Relaxed structures: C2/m Sr2Ru3O10(100) on P6/mmm LaGa2(10-11)

2 cells of Sr2Ru3O10(100) on 3 of LaGa2(10-11), with [011] along [1-10-1]; the film is strained by +4.9% and −1.8% in the plane and −1.7% along its normal. The learned potential PET-MAD placed the film on the substrate, for up to three pairs of terminations. DFT then relaxed up to 6 Å on each side of the interface, with the rest of the substrate held and the rest of the film rigid, and the same atoms of each slab alone.

The interface (30 Ga, 15 La, 60 O, 18 Ru and 12 Sr atoms), relaxed in r2SCAN+rVV10:
135
Lattice="-6.4247 -5.7984 0 6.4247 -5.7984 0 0 0 43.2" pbc="T T F"
Ga -2.148 -7.488 7.564
Ga 2.135 -7.488 7.564
Ga -0.006 -1.689 7.564
La -0.004 -9.696 7.806
La -2.146 -3.897 7.806
La 2.137 -3.897 7.806
Ga -4.289 -6.402 8.216
Ga -0.006 -6.402 8.216
Ga 4.277 -6.402 8.216
Ga -4.288 -4.635 10.07
Ga -0.005 -4.635 10.07
Ga 4.278 -4.635 10.07
La -2.137 -7.13 10.719
La 2.146 -7.13 10.719
La 0.005 -1.331 10.719
Ga -0.005 -9.629 11.056
Ga -2.147 -3.83 11.056
Ga 2.136 -3.83 11.056
Ga 0 -8.04 12.974
Ga -2.142 -2.242 12.974
Ga 2.142 -2.242 12.974
La -4.283 -4.746 13.449
La 0 -4.746 13.449
La 4.283 -4.746 13.449
Ga -2.142 -7.25 13.924
Ga 2.142 -7.249 13.924
Ga 0 -1.451 13.924
Ga -2.141 -5.592 15.818
Ga 2.149 -5.596 15.817
Ga -0.038 -11.462 15.877
La -2.031 -2.449 16.12
La 2.106 -2.43 16.193
La -0.045 -8.196 16.264
Ga -4.306 -4.622 16.691
Ga 0.007 -4.838 17.032
Ga 4.267 -4.876 17.093
Ga 0.04 -1.439 18.182
Ga 2.204 -8.208 18.291
Ga -3.812 -6.371 18.497
Ga -2.087 -8.366 18.568
Ga 0.017 -6.83 18.911
Ga 4.094 -6.782 18.968
La 2.075 -4.397 19.81
O -3.271 -5.396 19.945
O -2.387 -9.086 20.32
O 0.294 -5.94 20.546
La -1.64 -3.938 20.474
La -0.48 -10.64 20.607
O 0.545 -3.342 21.232
Sr -3.199 -6.992 21.774
O 0.629 -0.739 21.841
Sr 2.451 -7.278 21.965
O 0.807 -9.371 22.086
O 2.359 -4.882 22.225
Ru 0.309 -4.93 22.526
O -1.672 -5.25 22.629
O -1.91 -2.685 22.553
O 4.891 -5.175 22.701
Ru 0.348 -2.498 23.004
Ru 0.417 -11.033 23.381
O -1.668 -8.368 23.455
O 0.605 -6.653 23.465
Ru 3.508 -4.015 23.501
O 2.224 -2.515 23.494
O -4.085 -5.424 23.581
Ru 0.338 -8.546 23.742
Ru -2.772 -4.06 23.745
O 2.318 -8.448 24.084
O 0.153 -4.003 24.249
O -0.076 -1.12 24.289
O 0.071 -9.949 24.98
O 3.367 -4.67 25.12
Sr 4.082 -7.078 25.343
Sr -2.513 -6.868 25.363
O -2.566 -4.319 25.491
O -4.364 -7.116 26.843
O 2.061 -7.116 26.843
Sr 1.621 -10.01 26.861
Sr 1.621 -4.212 26.861
O -1.033 -7.129 27.287
O -1.033 -1.331 27.287
O -0.951 -10.033 27.512
O -0.951 -4.235 27.512
O -3.01 -8.578 28.567
O -2.988 -5.713 28.575
O 3.437 -5.713 28.575
O -3.01 -2.78 28.567
Ru -1.084 -8.5 28.675
Ru -4.283 -7.136 28.672
Ru 2.142 -7.136 28.672
Ru -1.054 -5.757 28.671
Ru 5.371 -5.757 28.671
Ru -1.084 -2.701 28.675
O 0.86 -8.558 28.767
O -5.557 -5.689 28.779
O 0.868 -5.689 28.779
O 0.86 -2.759 28.767
O -1.182 -10.029 29.835
O -1.182 -4.23 29.835
O -1.104 -7.14 30.06
O -1.104 -1.341 30.06
O -4.194 -7.128 30.5
O 2.231 -7.128 30.5
Sr -3.758 -4.265 30.48
Sr 2.667 -4.265 30.48
O 0.685 -10.025 32.116
Sr 0.281 -7.253 32.089
O 0.685 -4.226 32.116
Sr 0.281 -1.455 32.089
O -2.319 -4.314 32.546
O 4.106 -4.314 32.546
O -2.252 -7.197 32.825
O 4.173 -7.197 32.825
O 2.06 -8.616 33.609
O 2.06 -2.818 33.609
O -4.405 -5.808 33.675
O 2.02 -5.808 33.675
Ru 0.733 -10.14 33.901
Ru -2.473 -8.743 33.935
Ru -2.481 -5.657 33.945
Ru 3.944 -5.656 33.945
Ru 0.733 -4.341 33.901
Ru -2.473 -2.945 33.935
O -0.52 -8.68 34.12
O -0.496 -5.76 34.137
O 5.928 -5.76 34.137
O -0.52 -2.881 34.12
O -2.637 -7.211 35.153
O 3.788 -7.211 35.153
O -2.605 -4.305 35.297
O 3.82 -4.305 35.297
Sr 1.215 -7.284 35.445
Sr 1.215 -1.486 35.445
O 1.211 -9.967 35.59
O 1.211 -4.169 35.59

The strained slab of C2/m Sr2Ru3O10(100) alone (60 O, 18 Ru and 12 Sr atoms), relaxed in r2SCAN+rVV10:
90
Lattice="-6.4247 -5.7984 0 6.4247 -5.7984 0 0 0 26.88" pbc="T T F"
O -3.326 -4.3 6.537
O 3.1 -4.299 6.538
Sr -3.321 -6.941 6.697
Sr 3.104 -6.94 6.697
O 0.462 -9.949 6.789
O 0.466 -4.15 6.789
O 0.519 -7.036 6.963
O 0.519 -1.238 6.963
O -1.648 -8.466 7.994
O -1.609 -5.565 8.042
O 4.816 -5.566 8.043
O -1.648 -2.668 7.992
Ru 0.341 -8.62 8.153
Ru -6.088 -5.507 8.159
Ru 0.337 -5.507 8.159
Ru -2.884 -4.099 8.242
Ru 3.541 -4.099 8.243
Ru 0.34 -2.822 8.153
O 2.273 -8.428 8.437
O 2.273 -2.63 8.439
O -4.211 -5.618 8.524
O 2.213 -5.618 8.524
O 0.114 -7.065 9.281
O 0.114 -1.267 9.282
O 0.195 -9.937 9.572
O 0.193 -4.138 9.572
Sr -2.41 -6.998 10.023
Sr 4.014 -7 10.023
O -2.802 -4.224 10.035
O 3.623 -4.226 10.036
Sr 1.631 -10.04 11.631
O -4.354 -7.146 11.613
O 2.071 -7.146 11.613
Sr 1.631 -4.242 11.631
O -1.023 -7.159 12.057
O -1.023 -1.361 12.057
O -0.941 -10.063 12.281
O -0.941 -4.265 12.281
O -3 -8.608 13.336
O -2.978 -5.743 13.345
O 3.447 -5.743 13.345
O -3 -2.81 13.336
Ru -1.074 -8.53 13.445
Ru -4.273 -7.166 13.442
Ru 2.152 -7.166 13.442
Ru -1.044 -5.787 13.441
Ru 5.381 -5.787 13.441
Ru -1.074 -2.731 13.445
O 0.87 -8.588 13.537
O -5.547 -5.719 13.548
O 0.878 -5.719 13.548
O 0.87 -2.789 13.537
O -1.172 -10.059 14.604
O -1.172 -4.26 14.604
O -1.094 -7.17 14.83
O -1.094 -1.371 14.83
Sr -3.748 -4.295 15.249
Sr 2.677 -4.295 15.249
O -4.184 -7.158 15.27
O 2.24 -7.158 15.27
O 0.695 -10.055 16.885
Sr 0.291 -7.283 16.859
O 0.695 -4.256 16.885
Sr 0.291 -1.485 16.859
O -2.309 -4.344 17.316
O 4.116 -4.344 17.316
O -2.242 -7.227 17.595
O 4.183 -7.227 17.595
O 2.07 -8.646 18.379
O -4.395 -5.838 18.445
O 2.03 -5.838 18.445
O 2.07 -2.848 18.379
Ru 0.743 -10.17 18.671
Ru -2.463 -8.773 18.705
Ru -2.471 -5.686 18.715
Ru 3.954 -5.686 18.715
Ru 0.743 -4.371 18.671
Ru -2.463 -2.975 18.705
O -0.51 -8.71 18.89
O -0.486 -5.79 18.907
O 5.938 -5.79 18.907
O -0.51 -2.911 18.89
O -2.627 -7.241 19.922
O 3.798 -7.241 19.922
O -2.595 -4.335 20.067
O 3.83 -4.335 20.067
Sr 1.225 -7.314 20.215
Sr 1.225 -1.516 20.215
O 1.221 -9.997 20.36
O 1.221 -4.199 20.36
